Relaxed structures: I41/amd Sn(110) on Cmcm NbB(010)

4 cells of Sn(110) on 5 of NbB(010), with [001] along [001]; the film is strained by −0.3% and −0.7% in the plane and +0.5% along its normal. The learned potential PET-MAD placed the film on the substrate, for up to three pairs of terminations. DFT then relaxed up to 6 Å on each side of the interface, with the rest of the substrate held and the rest of the film rigid, and the same atoms of each slab alone.

The interface (B30Nb30Sn24), relaxed in r2SCAN+rVV10:
84
Lattice="3.1642 0 0 0 16.4611 0 0 0 38.4" pbc="T T F"
Nb 0.788 -0.001 7.208
Nb 0.788 3.291 7.208
Nb 0.788 6.583 7.208
Nb 0.788 9.876 7.208
Nb 0.788 13.168 7.208
B 2.37 1.641 7.945
B 2.37 4.934 7.945
B 2.37 8.226 7.945
B 2.37 11.518 7.945
B 2.37 14.81 7.945
B 0.789 1.645 8.93
B 0.789 4.937 8.93
B 0.789 8.229 8.93
B 0.789 11.521 8.93
B 0.789 14.814 8.93
Nb 2.374 3.29 9.69
Nb 2.374 6.582 9.69
Nb 2.374 9.874 9.69
Nb 2.374 13.167 9.69
Nb 2.374 16.459 9.69
Nb 0.791 1.647 11.506
Nb 0.791 4.939 11.506
Nb 0.791 8.231 11.506
Nb 0.791 11.524 11.506
Nb 0.791 14.816 11.506
B 2.373 0 12.261
B 2.373 3.292 12.261
B 2.373 6.584 12.261
B 2.373 9.877 12.261
B 2.373 13.169 12.261
B 0.791 0 13.286
B 0.791 3.292 13.286
B 0.791 6.585 13.286
B 0.791 9.877 13.286
B 0.791 13.169 13.286
Nb 2.374 1.645 14.036
Nb 2.373 4.938 14.031
Nb 2.374 8.231 14.032
Nb 2.374 11.522 14.032
Nb 2.374 14.815 14.031
Nb 0.795 0.001 15.882
Nb 0.791 3.287 15.882
Nb 0.792 6.585 15.872
Nb 0.793 9.876 15.88
Nb 0.794 13.169 15.873
B 2.375 1.639 16.662
B 2.373 4.934 16.654
B 2.375 8.223 16.656
B 2.377 11.529 16.657
B 2.378 14.822 16.651
B 0.792 1.638 17.609
B 0.79 4.941 17.573
B 0.794 8.225 17.591
B 0.796 11.529 17.586
B 0.798 14.811 17.576
Nb 2.369 3.275 18.442
Nb 2.376 6.571 18.438
Nb 2.379 9.872 18.433
Nb 2.38 13.191 18.434
Nb 2.386 0.001 18.464
Sn 0.773 4.706 20.383
Sn 0.782 11.601 20.393
Sn 0.82 8.195 20.467
Sn 0.827 14.989 20.451
Sn 2.313 1.644 20.941
Sn 0.539 6.039 22.932
Sn 1 10.146 22.926
Sn 0.903 14.884 23.389
Sn 2.1 1.258 23.919
Sn 1.501 4.077 24.927
Sn 1.124 12.328 24.922
Sn 0.186 8.118 25.061
Sn 0.273 2.086 27
Sn 1.855 6.201 27
Sn 0.273 10.316 27
Sn 1.855 14.431 27
Sn 1.064 0.028 29.142
Sn 2.646 4.143 29.142
Sn 1.064 8.259 29.142
Sn 2.646 12.374 29.142
Sn 1.862 2.083 31.141
Sn 0.28 6.199 31.141
Sn 1.862 10.314 31.141
Sn 0.28 14.429 31.141

The strained slab of I41/amd Sn(110) alone (Sn24), relaxed in r2SCAN+rVV10:
24
Lattice="3.1642 0 0 0 16.4611 0 0 0 24" pbc="T T F"
Sn 0.307 3.752 6.825
Sn 1.887 7.868 6.825
Sn 0.302 11.983 6.827
Sn 1.885 16.098 6.826
Sn 1.961 1.86 8.801
Sn 0.375 5.974 8.801
Sn 1.952 10.089 8.803
Sn 0.371 14.205 8.803
Sn 1.72 3.982 10.935
Sn 0.141 8.097 10.935
Sn 1.722 12.212 10.936
Sn 0.13 16.329 10.935
Sn 0.458 2.051 13.006
Sn 2.04 6.166 13.006
Sn 0.458 10.282 13.006
Sn 2.04 14.397 13.006
Sn 2.831 4.109 15.148
Sn 1.249 8.224 15.148
Sn 2.831 12.34 15.148
Sn 1.249 16.455 15.148
Sn 2.047 2.049 17.147
Sn 0.465 6.164 17.147
Sn 2.047 10.28 17.147
Sn 0.465 14.395 17.147
